Relaxed point defects in TeCd4Be3Si3O12 (P-43n)

Each is one defect in a periodic cell, named by the atoms that it adds and removes. Nearby atoms may have rearranged, and its site needn't be the most stable one. Unless it was free, the lattice is the bulk crystal's, which may come from another functional.

O in place of one Be atom (Be11Cd16O49Si12Te4, charge -4), loosely relaxed in r2SCAN:
92
Lattice="8.5903 8.5903 0 8.5903 0 -8.5903 0 8.5903 -8.5903" pbc="T T T"
Cd 10.282 10.238 -15.704
Cd 15.536 15.481 -15.574
O 7.424 7.486 -13.501
O 9.767 9.887 -13.372
Te 12.918 12.852 -12.979
Be 8.567 6.491 -12.91
Si 10.673 8.626 -12.889
Si 6.466 8.656 -12.887
Be 8.529 10.802 -12.811
O 9.853 7.33 -12.322
O 7.316 9.881 -12.229
O 7.866 5.545 -11.794
O 5.566 7.967 -11.734
O 11.662 9.162 -11.699
O 9.147 11.771 -11.6
Cd 11.29 11.332 -11.351
Cd 5.731 5.847 -11.248
Si 8.45 4.328 -10.878
Be 4.368 8.544 -10.794
Be 12.914 8.633 -10.784
Si 8.63 13.062 -10.715
Cd 15.577 10.21 -10.235
O 9.741 4.769 -10.072
Cd 10.321 6.786 -10.032
O 3.813 7.163 -9.98
Cd 7.004 10.319 -10.011
Cd 10.265 16.262 -10.036
O 7.202 3.813 -9.935
O 12.47 7.392 -9.921
O 13.383 9.937 -9.885
O 7.352 12.513 -9.874
O 5.021 9.514 -9.751
O 9.862 13.617 -9.827
O 11.636 11.73 -9.173
O 2.594 9.787 -9.103
O 5.6 5.603 -9.023
Te 8.645 8.553 -8.654
Si 4.214 10.569 -8.739
Be 6.468 4.312 -8.564
Si 4.292 6.477 -8.585
Si 12.885 6.582 -8.558
Si 12.863 10.811 -8.608
Be 6.393 12.809 -8.581
Be 10.719 12.997 -8.624
Te 16.893 8.67 -8.443
O 5.843 11.36 -8.188
O 11.476 6.014 -8.085
O 5.531 3.085 -8.035
O 3.063 5.59 -7.994
O 4.793 7.448 -7.377
O 13.493 7.527 -7.372
O 9.835 12.364 -7.38
O 7.395 4.813 -7.32
O 12.315 9.931 -7.346
O 7.302 13.372 -7.297
O 3.976 10.116 -7.112
Cd 6.997 7.011 -7.047
Cd 10.123 10.164 -7.025
O 9.932 3.744 -6.927
Si 8.588 12.858 -6.451
Be 4.272 8.696 -6.429
Be 12.878 8.651 -6.424
Si 8.577 4.292 -6.295
Cd 5.827 11.207 -6.057
Cd 11.191 5.7 -6.034
Cd 5.734 2.847 -5.809
Cd 2.727 5.926 -5.822
O 0.522 5.539 -5.567
O 11.624 8.023 -5.595
O 2.94 8.13 -5.611
O 8.066 11.561 -5.621
O 5.526 0.649 -5.501
O 5.507 9.064 -5.471
O 7.869 3.141 -5.373
O 9.059 5.608 -5.449
O 7.352 7.357 -4.883
O 9.867 9.837 -4.864
Be 8.578 10.693 -4.359
Si 6.45 8.552 -4.281
Si 10.794 8.599 -4.32
Be 8.592 6.528 -4.235
Te 4.104 4.258 -4.148
O 7.345 9.808 -3.786
O 9.837 7.435 -3.683
O 3.152 0.543 -3.125
O 0.36 3.016 -3.121
O 7.996 5.68 -3.01
O 5.615 8.039 -2.993
Cd 5.792 5.788 -2.587
Cd 2.344 2.707 -2.174
O 3.856 3.39 -0.863
O 5.537 5.597 -0.371

O in place of one Be atom (Be11Cd16O49Si12Te4, charge +1, atomic moments summing to 0.9 μB), loosely relaxed in r2SCAN:
92
Lattice="8.5903 8.5903 0 8.5903 0 -8.5903 0 8.5903 -8.5903" pbc="T T T"
Cd 10.124 10.065 -15.56
Cd 15.666 15.616 -15.593
O 7.302 7.361 -13.45
O 9.771 9.853 -13.388
Be 8.531 6.436 -12.935
Si 6.408 8.596 -12.888
Si 10.654 8.587 -12.884
Be 8.534 10.744 -12.836
Te 12.882 12.83 -12.798
O 9.773 7.32 -12.383
O 7.297 9.833 -12.32
O 7.894 5.475 -11.798
O 5.509 8.068 -11.636
O 11.542 9.049 -11.591
O 9.127 11.611 -11.599
Cd 5.811 5.918 -11.258
Cd 11.268 11.231 -11.266
Si 8.545 4.303 -10.874
Be 4.272 8.634 -10.752
Be 12.836 8.545 -10.733
Si 8.612 12.883 -10.726
O 9.919 4.938 -10.313
Cd 10.126 7.065 -10.214
Cd 7.07 10.154 -10.172
Cd 15.546 10.256 -10.22
Cd 10.192 15.576 -10.165
O 13.385 9.801 -9.86
O 4.829 9.923 -9.87
O 7.376 3.814 -9.849
O 12.314 7.252 -9.788
O 3.766 7.376 -9.84
O 7.376 12.317 -9.833
O 9.872 13.418 -9.848
O 5.569 5.587 -9.079
O 11.633 11.613 -9.113
Be 6.47 4.3 -8.594
O 11.25 4.304 -8.567
Si 13.055 6.435 -8.625
Si 4.292 6.474 -8.584
Si 12.886 10.71 -8.602
Be 6.55 12.884 -8.59
Be 10.759 12.886 -8.59
Te 8.572 8.564 -8.537
Si 4.463 10.749 -8.542
O 5.575 3.006 -8.109
O 3.037 5.573 -8.071
O 5.697 11.603 -7.98
O 12.032 5.271 -7.835
O 3.725 9.926 -7.382
O 7.381 13.456 -7.355
O 7.373 4.788 -7.334
O 13.429 7.27 -7.306
O 4.793 7.38 -7.325
O 12.357 9.813 -7.344
O 9.875 12.35 -7.332
Cd 6.956 6.941 -6.968
Cd 10.187 10.188 -7.023
O 9.895 3.606 -6.899
Si 8.611 12.887 -6.458
Be 4.245 8.629 -6.445
Be 12.871 8.563 -6.431
Si 8.546 4.29 -6.321
Cd 5.813 2.686 -5.928
Cd 2.677 5.941 -5.913
Cd 5.903 11.321 -5.778
Cd 11.217 5.83 -5.677
O 5.52 0.538 -5.554
O 0.534 5.569 -5.585
O 2.947 8.127 -5.592
O 8.066 11.625 -5.584
O 9.05 5.629 -5.535
O 11.621 8.017 -5.536
O 5.468 9.146 -5.542
O 7.908 3.114 -5.393
O 9.822 9.825 -4.862
O 7.258 7.329 -4.8
Te 4.276 4.337 -4.385
Be 8.551 6.486 -4.258
Si 6.352 8.584 -4.295
Si 10.728 8.599 -4.293
Be 8.542 10.69 -4.341
O 7.249 9.848 -3.796
O 9.836 7.351 -3.739
O 0.437 2.951 -3.066
O 3.016 0.6 -3.045
O 8.07 5.553 -3.015
O 5.469 8.021 -3.048
Cd 2.606 2.797 -2.87
Cd 5.905 5.849 -2.805
O 3.43 3.328 -0.712
O 5.688 5.571 -0.605
Te 8.552 8.625 -0.084

O in place of one Be atom (Be11Cd16O49Si12Te4, charge -1, atomic moments summing to 0.8 μB), loosely relaxed in r2SCAN:
92
Lattice="8.5903 8.5903 0 8.5903 0 -8.5903 0 8.5903 -8.5903" pbc="T T T"
Cd 15.647 15.621 -15.569
Cd 10.138 10.204 -15.534
O 7.365 7.421 -13.43
O 9.772 9.836 -13.356
Be 8.57 6.475 -12.857
Si 6.43 8.623 -12.854
Te 12.784 12.952 -12.898
Si 10.685 8.588 -12.834
Be 8.53 10.754 -12.824
O 9.837 7.32 -12.279
O 7.304 9.859 -12.261
O 7.905 5.546 -11.725
O 5.524 8.043 -11.633
O 11.633 9.167 -11.64
O 9.092 11.677 -11.583
Cd 5.806 5.886 -11.271
Cd 11.266 11.315 -11.308
Si 8.571 4.316 -10.883
Be 12.915 8.662 -10.767
Be 4.297 8.622 -10.742
Si 8.567 12.941 -10.695
O 10.023 4.741 -10.375
Cd 15.65 10.259 -10.25
Cd 7.117 10.191 -10.112
Cd 10.171 15.645 -10.148
Cd 10.34 6.798 -10.028
O 12.5 7.423 -9.884
O 13.459 9.941 -9.906
O 7.404 3.828 -9.838
O 3.761 7.358 -9.826
O 4.93 9.798 -9.784
O 7.313 12.383 -9.811
O 9.836 13.463 -9.815
O 5.581 5.592 -9.084
O 11.642 11.663 -9.139
Te 8.557 0.038 -8.592
Be 6.515 4.321 -8.58
Si 4.303 6.465 -8.568
Si 12.901 6.571 -8.552
Te 8.668 8.502 -8.613
Si 12.913 10.779 -8.62
Be 10.75 12.909 -8.585
Si 4.464 10.627 -8.491
Be 6.44 12.911 -8.54
O 5.576 3.078 -8.079
O 11.504 5.948 -8.099
O 3.045 5.572 -8.043
O 5.633 11.595 -7.966
O 12.384 9.883 -7.357
O 7.399 4.803 -7.309
O 4.826 7.339 -7.297
O 13.54 7.451 -7.337
O 3.757 9.832 -7.301
O 9.873 12.359 -7.328
O 7.365 13.468 -7.344
O 9.957 3.736 -6.959
Cd 7.026 6.962 -7.006
Cd 10.202 10.165 -7.044
Si 8.597 12.885 -6.459
Be 4.255 8.577 -6.404
Be 12.904 8.613 -6.418
Si 8.594 4.271 -6.311
Cd 11.161 5.78 -6.034
Cd 5.83 2.732 -5.914
Cd 2.676 5.911 -5.867
Cd 5.844 11.327 -5.736
O 8.033 11.58 -5.667
O 5.499 9.135 -5.557
O 5.525 0.599 -5.491
O 0.523 5.533 -5.528
O 11.646 8.042 -5.544
O 2.972 8.077 -5.534
O 7.929 3.069 -5.423
O 9.039 5.578 -5.436
O 9.867 9.861 -4.867
O 7.308 7.343 -4.846
Be 8.534 10.693 -4.404
Te 4.342 4.391 -4.298
Si 6.406 8.583 -4.333
Si 10.769 8.612 -4.298
Be 8.562 6.496 -4.238
O 7.283 9.85 -3.842
O 9.829 7.409 -3.717
O 0.326 2.985 -3.17
O 3.064 0.626 -3.054
O 5.55 8.081 -3.062
Cd 2.513 2.891 -2.972
O 8.02 5.636 -2.945
Cd 5.838 5.946 -2.585
O 2.202 2.237 -0.739
O 3.249 3.095 -0.53
O 5.481 5.523 -0.446

O in place of one Be atom (Be11Cd16O49Si12Te4, charge -3, atomic moments summing to 0.9 μB), loosely relaxed in r2SCAN:
92
Lattice="8.5903 8.5903 0 8.5903 0 -8.5903 0 8.5903 -8.5903" pbc="T T T"
Te 8.561 8.614 -17.104
Cd 10.281 10.284 -15.629
Cd 15.627 15.561 -15.595
O 7.387 7.454 -13.465
O 9.768 9.861 -13.378
Te 12.88 12.902 -12.951
Be 8.56 6.481 -12.884
Si 6.442 8.639 -12.86
Si 10.679 8.609 -12.873
Be 8.523 10.766 -12.827
O 9.851 7.32 -12.312
O 7.31 9.864 -12.227
O 7.878 5.546 -11.755
O 5.53 7.996 -11.681
O 11.656 9.163 -11.682
O 9.129 11.727 -11.621
Cd 5.756 5.863 -11.277
Cd 11.286 11.321 -11.346
Si 8.494 4.317 -10.876
Be 4.298 8.586 -10.76
Be 12.921 8.643 -10.777
Si 8.594 12.981 -10.723
O 9.842 4.754 -10.156
Cd 15.643 10.203 -10.201
Cd 10.136 15.74 -10.159
Cd 10.334 6.784 -10.014
Cd 6.98 10.261 -10.03
O 7.27 3.809 -9.898
O 3.737 7.253 -9.905
O 12.474 7.411 -9.906
O 13.434 9.932 -9.89
O 7.329 12.446 -9.865
O 4.947 9.622 -9.752
O 9.851 13.509 -9.829
O 11.633 11.681 -9.163
O 5.563 5.597 -9.072
O 2.573 10.297 -9.126
Si 4.235 10.676 -8.685
Be 6.467 4.319 -8.579
Si 4.274 6.47 -8.58
Te 8.643 8.523 -8.638
Si 12.886 10.786 -8.613
Be 6.408 12.853 -8.569
Be 10.731 12.925 -8.591
Si 12.905 6.602 -8.549
O 5.541 3.082 -8.051
O 11.494 6.043 -8.064
O 5.745 11.451 -8.147
O 3.043 5.564 -8.01
O 4.791 7.408 -7.353
O 13.551 7.519 -7.364
O 9.837 12.343 -7.351
O 7.367 4.817 -7.319
O 12.345 9.905 -7.35
O 7.326 13.41 -7.324
O 3.944 10.063 -7.129
O 9.926 3.786 -6.95
Cd 6.989 7 -7.016
Cd 10.162 10.147 -7.025
Be 12.897 8.635 -6.417
Be 4.28 8.665 -6.417
Si 8.575 12.856 -6.447
Si 8.557 4.288 -6.308
Cd 11.155 5.728 -6.021
Cd 5.798 11.226 -5.995
Cd 5.757 2.799 -5.849
Cd 2.685 5.931 -5.839
O 11.638 8.034 -5.581
O 2.962 8.111 -5.583
O 8.022 11.561 -5.633
O 5.524 0.634 -5.485
O 0.51 5.527 -5.548
O 5.524 9.074 -5.487
O 7.882 3.098 -5.41
O 9.02 5.592 -5.443
O 7.324 7.334 -4.853
O 9.844 9.83 -4.88
Be 8.556 10.691 -4.368
Si 6.444 8.559 -4.277
Si 10.784 8.611 -4.32
Te 4.16 4.312 -4.203
Be 8.569 6.509 -4.247
O 7.341 9.804 -3.77
O 9.843 7.4 -3.741
O 3.101 0.578 -3.104
O 0.364 3.012 -3.146
O 8.023 5.67 -2.963
O 5.598 8.039 -3.002
Cd 5.797 5.834 -2.604
Cd 2.47 2.818 -2.418
O 3.831 3.531 -0.812
O 5.531 5.593 -0.408

O in place of one Si atom (Be12Cd16O49Si11Te4, charge +2), loosely relaxed in r2SCAN:
92
Lattice="8.5903 8.5903 0 8.5903 0 -8.5903 0 8.5903 -8.5903" pbc="T T T"
Cd 10.147 10.104 -15.77
Cd 15.535 15.579 -15.642
O 9.792 9.658 -13.576
O 7.301 7.36 -13.484
Be 8.518 6.485 -13.012
O 10.661 8.578 -13.038
Si 6.391 8.584 -12.903
Te 13.049 13.056 -12.916
Be 8.544 10.666 -12.808
O 9.901 7.523 -12.403
O 7.294 9.821 -12.335
O 8.218 5.759 -11.607
O 5.518 8.032 -11.644
O 9.143 11.547 -11.613
Cd 11.311 11.704 -11.361
Cd 5.959 5.927 -11.135
O 12.296 9.695 -10.978
Si 8.642 4.409 -10.772
Si 8.575 12.838 -10.764
Be 13.03 8.32 -10.742
Be 4.272 8.571 -10.729
Cd 6.967 10.153 -10.163
Cd 15.726 10.373 -10.233
Cd 10.178 15.577 -10.228
Cd 10.13 7.047 -10.129
O 13.378 9.939 -9.955
O 7.311 3.972 -9.916
O 9.912 4.851 -9.87
O 12.321 7.255 -9.891
O 7.308 12.332 -9.879
O 9.844 13.393 -9.9
O 3.749 7.328 -9.805
O 4.814 9.809 -9.828
O 11.669 11.752 -9.147
O 5.52 5.591 -8.957
Be 6.448 4.307 -8.566
Be 10.756 4.276 -8.599
Si 12.862 6.394 -8.595
Si 4.296 10.725 -8.587
Si 12.826 10.816 -8.577
Be 6.433 12.859 -8.589
Be 10.686 12.912 -8.58
Si 4.209 6.465 -8.509
Te 8.508 8.539 -8.533
O 5.639 2.922 -8.169
O 11.614 5.529 -8.033
O 2.929 5.591 -8.026
O 5.564 11.594 -8.049
O 9.84 3.698 -7.395
O 13.383 7.363 -7.394
O 12.308 9.856 -7.4
O 7.326 13.423 -7.358
O 3.751 9.865 -7.301
O 9.823 12.327 -7.34
O 7.298 4.693 -7.242
O 4.669 7.32 -7.185
Cd 6.893 6.874 -6.982
Cd 10.131 10.156 -6.964
Be 12.852 8.605 -6.473
Si 8.562 12.874 -6.46
Si 8.638 4.207 -6.434
Be 4.285 8.661 -6.411
Cd 5.982 2.677 -5.936
Cd 11.291 5.926 -5.877
Cd 5.859 11.254 -5.87
Cd 2.687 5.754 -5.833
O 5.51 0.544 -5.568
O 8.187 2.892 -5.558
O 0.506 5.549 -5.566
O 9.145 5.478 -5.562
O 2.743 8.016 -5.608
O 11.587 8.105 -5.591
O 8.028 11.624 -5.562
O 5.436 9.104 -5.426
O 7.349 7.326 -4.876
O 9.828 9.867 -4.789
Te 4.301 4.176 -4.33
Be 8.594 6.402 -4.334
Si 6.452 8.542 -4.277
Si 10.715 8.588 -4.3
Be 8.559 10.748 -4.306
O 9.846 7.299 -3.804
O 7.307 9.832 -3.764
O 8.056 5.476 -3.104
O 3.005 0.497 -3.022
O 0.475 3.094 -3.043
O 5.641 7.909 -3.002
Cd 2.664 2.668 -2.709
Cd 5.895 5.695 -2.719
O 3.043 3.015 -0.55
O 5.53 5.517 -0.539
Te 8.493 8.555 -0.115

O in place of one Si atom (Be12Cd16O49Si11Te4, charge -2), loosely relaxed in r2SCAN:
92
Lattice="8.5903 8.5903 0 8.5903 0 -8.5903 0 8.5903 -8.5903" pbc="T T T"
Te 8.693 8.674 -17.114
Cd 15.635 15.629 -15.684
Cd 10.461 9.978 -15.317
O 6.949 7.147 -13.472
O 9.232 8.46 -13.521
O 9.664 9.807 -13.214
Be 8.278 6.389 -12.894
Si 6.306 8.553 -12.895
Be 8.401 10.763 -12.844
Te 12.781 12.693 -12.827
O 9.131 7.638 -12.328
O 7.186 9.825 -12.345
O 9.078 11.657 -11.67
O 7.954 5.523 -11.597
O 5.456 8.023 -11.617
Cd 5.754 5.83 -11.368
Cd 11.144 10.871 -11.36
O 11.634 8.887 -11.341
Si 8.618 4.334 -10.7
Be 12.962 8.544 -10.657
Be 4.275 8.618 -10.71
Si 8.63 12.906 -10.734
Cd 10.437 7.219 -10.571
Cd 15.648 10.162 -10.183
Cd 7.076 10.138 -10.135
Cd 10.18 15.605 -10.118
O 9.88 4.935 -9.856
O 4.873 9.914 -9.91
O 7.41 3.722 -9.789
O 12.534 7.175 -9.823
O 3.755 7.36 -9.814
O 13.539 9.795 -9.75
O 7.401 12.336 -9.843
O 9.88 13.428 -9.831
O 5.567 5.513 -9.193
O 11.648 11.604 -9.163
Te 8.742 8.513 -8.661
Si 4.397 10.841 -8.654
Be 6.467 4.29 -8.592
Be 10.753 4.303 -8.58
Si 4.358 6.441 -8.597
Si 12.901 10.736 -8.59
Be 6.575 12.895 -8.578
Be 10.823 12.888 -8.583
Si 12.951 6.363 -8.509
O 5.689 11.668 -8.109
O 5.533 3.073 -8.021
O 3.124 5.545 -8.032
O 11.705 5.475 -7.959
O 5.038 7.374 -7.454
O 7.384 4.835 -7.352
O 7.45 13.456 -7.351
O 9.865 3.654 -7.324
O 13.431 7.311 -7.274
O 12.328 9.843 -7.341
O 3.997 10.005 -7.348
O 9.927 12.385 -7.27
Cd 7.137 7.013 -7.011
Cd 10.159 10.189 -7.031
Be 4.383 8.585 -6.558
Si 8.614 4.24 -6.453
Be 12.857 8.591 -6.449
Si 8.642 12.898 -6.409
O 2.998 8.184 -6.061
Cd 5.793 2.763 -5.852
Cd 2.572 6.208 -5.856
Cd 5.856 11.25 -5.921
Cd 11.343 5.841 -5.808
O 8.061 11.627 -5.566
O 5.462 0.597 -5.541
O 7.971 3.047 -5.539
O 9.159 5.49 -5.533
O 0.482 5.559 -5.454
O 11.618 8.037 -5.532
O 5.615 9.084 -5.543
O 7.415 7.341 -4.84
O 9.861 9.853 -4.837
Te 4.212 4.464 -4.334
Be 8.621 6.42 -4.283
Si 6.505 8.58 -4.287
Si 10.736 8.595 -4.279
Be 8.612 10.766 -4.292
O 7.387 9.855 -3.761
O 9.874 7.322 -3.732
O 3.014 0.57 -3.018
O 0.57 3.097 -3.046
O 8.062 5.577 -3.007
O 5.677 8.057 -2.992
Cd 2.747 2.766 -2.745
Cd 5.861 5.889 -2.633
O 3.132 3.126 -0.596
O 5.672 5.541 -0.439

O in place of one Si atom (Be12Cd16O49Si11Te4, charge -4), loosely relaxed in r2SCAN:
92
Lattice="8.5903 8.5903 0 8.5903 0 -8.5903 0 8.5903 -8.5903" pbc="T T T"
Cd 15.655 15.536 -15.669
Cd 10.356 9.307 -14.911
O 9.959 10.993 -13.729
O 7.24 7.235 -13.462
Be 8.539 11.118 -13.078
Be 8.507 6.34 -12.932
Si 6.474 8.585 -12.945
O 9.54 8.519 -12.849
Te 12.748 12.708 -12.704
O 7.281 9.943 -12.569
O 9.817 7.113 -12.466
Cd 10.873 10.342 -11.971
O 7.969 5.435 -11.71
O 5.656 8.091 -11.61
O 8.899 11.669 -11.591
Cd 5.811 5.858 -11.437
Si 8.637 4.307 -10.751
Be 4.353 8.62 -10.777
Si 8.576 12.919 -10.65
Be 12.911 8.631 -10.488
O 11.45 9.093 -10.527
Cd 10.393 7.177 -10.367
Cd 7.077 10.228 -10.376
Cd 15.752 10.192 -10.1
Cd 10.207 15.584 -10.136
O 9.92 4.929 -9.966
O 12.634 7.093 -9.905
O 3.791 7.362 -9.9
O 4.846 9.941 -9.948
O 7.438 3.759 -9.79
O 9.857 13.445 -9.798
O 7.39 12.325 -9.707
O 13.689 9.772 -9.633
O 5.483 5.469 -9.278
O 11.736 11.677 -9.057
Te 8.598 8.599 -8.719
Be 10.686 4.314 -8.616
Be 6.444 4.353 -8.603
Si 4.342 6.444 -8.647
Si 4.276 10.738 -8.622
Si 12.947 10.763 -8.566
Be 10.837 12.885 -8.591
Si 12.982 6.322 -8.539
Te 0.143 8.615 -8.483
Be 6.475 12.807 -8.524
O 5.6 3.086 -7.991
O 11.7 5.485 -8.025
O 3.064 5.635 -8.032
O 5.518 11.619 -8.035
O 9.705 3.954 -7.453
O 5.033 7.378 -7.524
O 7.288 5.058 -7.433
O 3.814 9.772 -7.438
O 13.468 7.284 -7.324
O 12.393 9.837 -7.304
O 9.865 12.314 -7.349
Cd 10.218 10.144 -7.152
O 7.313 13.333 -7.245
Cd 7.125 7.18 -6.938
Be 4.465 8.572 -6.558
Si 8.496 4.425 -6.528
Be 12.869 8.511 -6.46
Si 8.619 12.801 -6.438
Cd 11.25 5.634 -5.86
Cd 5.831 11.417 -5.857
Cd 5.701 2.66 -5.829
Cd 2.635 6.147 -5.734
O 5.783 9.199 -5.685
O 5.485 0.467 -5.555
O 7.726 3.352 -5.579
O 0.515 5.485 -5.581
O 11.595 7.922 -5.601
O 3.397 8.063 -5.597
O 9.055 5.635 -5.542
O 8.076 11.561 -5.538
O 9.877 9.802 -4.9
O 7.286 7.333 -4.722
Te 4.249 4.374 -4.261
Si 10.755 8.54 -4.35
Si 6.437 8.662 -4.291
Be 8.637 10.7 -4.298
Be 8.555 6.454 -4.227
O 9.835 7.351 -3.715
O 7.407 9.831 -3.691
O 3.111 0.523 -3.146
O 5.43 8.225 -3.105
O 0.585 3.015 -3.029
O 8.015 5.625 -2.904
Cd 2.763 2.689 -2.706
Cd 5.812 6.041 -2.657
O 3.03 3.058 -0.561
O 5.688 5.483 -0.442

O in place of one Si atom (Be12Cd16O49Si11Te4, charge +1, atomic moments summing to 0.9 μB), loosely relaxed in r2SCAN:
92
Lattice="8.5903 8.5903 0 8.5903 0 -8.5903 0 8.5903 -8.5903" pbc="T T T"
Te 8.606 8.653 -17.129
Cd 15.531 15.587 -15.647
Cd 10.2 10.13 -15.4
O 7.392 7.36 -13.473
O 10.067 10.25 -13.258
Be 8.575 6.416 -12.998
O 10.952 8.204 -12.906
Si 6.454 8.587 -12.934
Te 12.958 13.006 -12.892
Be 8.591 10.794 -12.838
O 10.141 7.152 -12.421
O 7.365 9.823 -12.398
O 5.557 8.071 -11.672
O 8.176 5.68 -11.615
Cd 11.165 11.38 -11.569
O 8.988 11.66 -11.518
Cd 5.947 5.943 -11.222
O 12.48 9.683 -10.986
Si 8.605 4.341 -10.768
Be 13.016 8.241 -10.806
Be 4.297 8.593 -10.75
Si 8.518 12.967 -10.695
Cd 6.97 10.252 -10.253
Cd 15.781 10.267 -10.194
Cd 10.164 15.66 -10.198
Cd 10.087 6.973 -10.144
O 7.292 3.872 -9.919
O 9.872 4.791 -9.862
O 12.288 7.254 -9.898
O 13.472 10.001 -9.917
O 7.22 12.43 -9.86
O 3.752 7.35 -9.833
O 4.824 9.837 -9.842
O 9.75 13.519 -9.799
O 11.577 11.693 -9.233
O 5.557 5.619 -9.069
Be 6.439 4.339 -8.608
Be 10.719 4.253 -8.564
Si 12.815 6.408 -8.589
Si 4.251 6.46 -8.567
Te 8.533 8.619 -8.632
Si 4.283 10.697 -8.565
Si 12.795 10.868 -8.606
Be 6.365 12.868 -8.555
Be 10.672 12.906 -8.633
O 5.541 3.052 -8.122
O 3.013 5.532 -8.066
O 11.543 5.57 -8.038
O 5.538 11.58 -8.015
O 13.364 7.376 -7.404
O 12.307 9.892 -7.413
O 9.801 12.315 -7.362
O 9.824 3.705 -7.342
O 7.329 4.808 -7.341
O 4.755 7.301 -7.256
O 3.755 9.794 -7.31
O 7.281 13.42 -7.342
Cd 6.967 6.965 -7.054
Cd 10.124 10.138 -6.997
Si 8.597 4.286 -6.453
Be 12.858 8.622 -6.49
Si 8.526 12.835 -6.479
Be 4.281 8.575 -6.416
Cd 5.918 2.676 -5.949
Cd 2.669 5.666 -5.894
Cd 11.282 5.927 -5.864
Cd 5.802 11.231 -5.839
O 5.559 0.516 -5.609
O 0.491 5.474 -5.568
O 9.132 5.54 -5.565
O 2.786 7.901 -5.644
O 11.598 8.118 -5.598
O 7.993 11.568 -5.601
O 8.042 3.064 -5.525
O 5.405 9.066 -5.403
O 7.367 7.359 -4.928
O 9.815 9.853 -4.824
Te 4.26 4.133 -4.319
Be 8.582 6.448 -4.33
Si 6.442 8.516 -4.272
Si 10.726 8.603 -4.309
Be 8.539 10.717 -4.329
O 9.853 7.327 -3.791
O 7.289 9.809 -3.751
O 0.462 3.051 -3.068
O 8.017 5.595 -3.06
O 3.025 0.527 -3.043
O 5.66 7.836 -3.001
Cd 2.638 2.672 -2.65
Cd 5.843 5.627 -2.703
O 3.047 3.021 -0.511
O 5.458 5.505 -0.518

O in place of one Si atom (Be12Cd16O49Si11Te4, charge -1, atomic moments summing to 0.9 μB), loosely relaxed in r2SCAN:
92
Lattice="8.5903 8.5903 0 8.5903 0 -8.5903 0 8.5903 -8.5903" pbc="T T T"
Cd 15.63 15.604 -15.702
Cd 10.357 10.055 -15.497
O 7.053 7.213 -13.492
O 9.579 8.416 -13.513
O 9.769 9.81 -13.272
Be 8.34 6.414 -12.928
Si 6.318 8.557 -12.902
Be 8.431 10.74 -12.849
Te 12.797 12.735 -12.806
O 9.277 7.679 -12.371
O 7.251 9.785 -12.355
O 9.079 11.631 -11.672
O 8.011 5.598 -11.601
O 5.47 8.016 -11.628
Cd 5.804 5.834 -11.328
O 11.583 8.885 -11.3
Cd 11.172 10.897 -11.327
Si 8.631 4.375 -10.709
Be 12.941 8.543 -10.657
Be 4.274 8.61 -10.723
Si 8.615 12.886 -10.744
Cd 10.418 7.24 -10.428
Cd 15.623 10.223 -10.197
Cd 7.055 10.139 -10.15
Cd 10.178 15.578 -10.145
O 9.898 4.96 -9.859
O 4.861 9.897 -9.895
O 7.402 3.784 -9.811
O 12.544 7.179 -9.806
O 3.747 7.366 -9.818
O 13.522 9.804 -9.765
O 7.38 12.323 -9.849
O 9.863 13.409 -9.839
O 5.594 5.566 -9.158
O 11.634 11.595 -9.163
Be 6.466 4.309 -8.588
Be 10.761 4.323 -8.586
Si 4.34 6.45 -8.604
Te 8.687 8.53 -8.603
Si 12.894 10.738 -8.595
Si 4.377 10.819 -8.639
Be 6.558 12.867 -8.566
Be 10.803 12.87 -8.602
Si 12.953 6.363 -8.486
O 3.114 5.528 -8.067
O 5.669 11.633 -8.073
O 5.53 3.08 -8.047
O 11.697 5.485 -7.946
O 4.944 7.37 -7.402
O 3.91 9.965 -7.35
O 9.851 3.681 -7.348
O 7.356 4.821 -7.318
O 13.436 7.312 -7.253
O 12.334 9.849 -7.341
O 9.936 12.381 -7.267
O 7.446 13.438 -7.345
Cd 7.079 6.995 -7.003
Cd 10.165 10.182 -7.014
Be 4.333 8.612 -6.518
Si 8.609 4.242 -6.448
Be 12.856 8.597 -6.44
Si 8.649 12.899 -6.409
O 2.879 8.079 -6.133
Cd 5.822 2.759 -5.889
Cd 2.677 6.005 -5.896
Cd 5.888 11.266 -5.89
Cd 11.316 5.862 -5.8
O 8.017 3.001 -5.56
O 8.069 11.641 -5.552
O 5.456 0.608 -5.525
O 9.137 5.49 -5.527
O 0.516 5.571 -5.476
O 11.6 8.052 -5.544
O 5.53 9.095 -5.51
O 7.381 7.356 -4.843
O 9.851 9.864 -4.819
Te 4.279 4.396 -4.287
Be 8.594 6.428 -4.284
Si 6.471 8.592 -4.281
Si 10.724 8.596 -4.281
Be 8.604 10.775 -4.285
O 7.352 9.876 -3.772
O 9.854 7.325 -3.743
O 3.014 0.559 -3.023
O 0.559 3.12 -3.04
O 8.051 5.561 -3.015
O 5.647 8.064 -2.99
Cd 2.727 2.743 -2.735
Cd 5.872 5.911 -2.597
O 3.119 3.116 -0.582
O 5.663 5.523 -0.417
Te 0.057 0.064 -0.011
